Relaxed structures: W(110) on MgO(110) (rock salt structure)

The metal film is strained to fit the substrate, and the learned potential PET-MAD placed it. DFT then relaxed the substrate's upper half and the film's two nearest planes, with the rest of the film rigid.

The substrate's slab alone (36 Mg and 36 O atoms), relaxed in r2SCAN+rVV10:
72
Lattice="2.9665 4.1952 0 -11.8659 8.3904 0 0 0 27.5137" pbc="T T F"
O -2.969 2.1 5.5
O -0.003 2.1 5.5
O -8.902 6.295 5.5
O -5.936 6.295 5.5
O -2.969 6.295 5.5
O -8.902 10.49 5.5
Mg -2.969 4.195 5.569
Mg -0.003 4.195 5.569
Mg 2.964 4.195 5.569
Mg -8.902 8.39 5.569
Mg -5.935 8.39 5.569
Mg -2.969 8.39 5.569
Mg -1.484 2.097 6.87
Mg 1.482 2.097 6.87
O -4.452 4.196 6.916
O -1.485 4.196 6.916
O 1.481 4.196 6.916
Mg -7.417 6.293 6.87
Mg -4.451 6.293 6.87
Mg -1.484 6.293 6.87
O -10.384 8.391 6.916
O -7.418 8.391 6.916
O -4.452 8.391 6.916
Mg -7.417 10.488 6.87
Mg 0 0 8.44
O -2.967 2.098 8.44
O 0 2.098 8.44
Mg -5.933 4.195 8.44
Mg -2.967 4.195 8.44
Mg 0 4.195 8.44
O -8.899 6.293 8.44
O -5.933 6.293 8.44
O -2.967 6.293 8.44
Mg -8.899 8.39 8.44
Mg -5.933 8.39 8.44
O -8.899 10.488 8.44
Mg -1.484 2.098 9.87
Mg 1.482 2.098 9.87
O -4.451 4.195 9.888
O -1.484 4.195 9.888
O 1.482 4.195 9.888
Mg -7.417 6.293 9.87
Mg -4.451 6.293 9.87
Mg -1.484 6.293 9.87
O -10.384 8.39 9.888
O -7.417 8.39 9.888
O -4.451 8.39 9.888
Mg -7.417 10.488 9.87
O -0.002 2.098 11.402
O -5.935 6.293 11.402
O -2.969 6.293 11.402
O -0.002 6.293 11.402
O -8.901 10.488 11.402
O -5.935 10.488 11.402
Mg -2.969 4.195 11.456
Mg -0.002 4.195 11.456
Mg 2.964 4.195 11.456
Mg -8.902 8.39 11.456
Mg -5.935 8.39 11.456
Mg -2.969 8.39 11.456
Mg -1.485 2.098 12.739
Mg 1.481 2.098 12.739
Mg -7.418 6.293 12.739
Mg -4.452 6.293 12.739
Mg -1.485 6.293 12.739
Mg -7.418 10.488 12.739
O -4.452 4.195 12.82
O -1.485 4.195 12.82
O 1.481 4.195 12.82
O -10.385 8.39 12.82
O -7.418 8.39 12.82
O -4.452 8.39 12.82

The strained film alone (44 W atoms), relaxed in r2SCAN+rVV10:
44
Lattice="2.9665 4.1952 0 -11.8659 8.3904 0 0 0 27.5137" pbc="T T F"
W 0.787 2.751 15.144
W -1.64 3.895 15.144
W -4.067 5.039 15.144
W 1.057 5.42 15.144
W -6.494 6.183 15.144
W -1.37 6.565 15.144
W -8.921 7.327 15.144
W -3.797 7.709 15.144
W -11.348 8.471 15.144
W -6.224 8.853 15.144
W -8.651 9.997 15.144
W -0.565 1.987 17.344
W -2.992 3.131 17.344
W 2.132 3.512 17.344
W -5.419 4.275 17.344
W -0.296 4.657 17.344
W -2.723 5.801 17.344
W -5.15 6.945 17.344
W -7.577 8.089 17.344
W -10.004 9.233 17.344
W -4.88 9.614 17.344
W -7.307 10.759 17.344
W 0.779 2.75 19.607
W -1.648 3.894 19.607
W -4.076 5.038 19.607
W 1.048 5.419 19.607
W -6.503 6.182 19.607
W -1.379 6.564 19.607
W -8.93 7.326 19.607
W -3.806 7.708 19.607
W -11.357 8.471 19.607
W -6.233 8.852 19.607
W -8.66 9.996 19.607
W -0.57 1.987 21.842
W -2.997 3.131 21.842
W 2.127 3.513 21.842
W -5.424 4.275 21.842
W -0.3 4.657 21.842
W -2.727 5.801 21.842
W -5.154 6.945 21.842
W -7.581 8.089 21.842
W -10.008 9.233 21.842
W -4.885 9.615 21.842
W -7.312 10.759 21.842
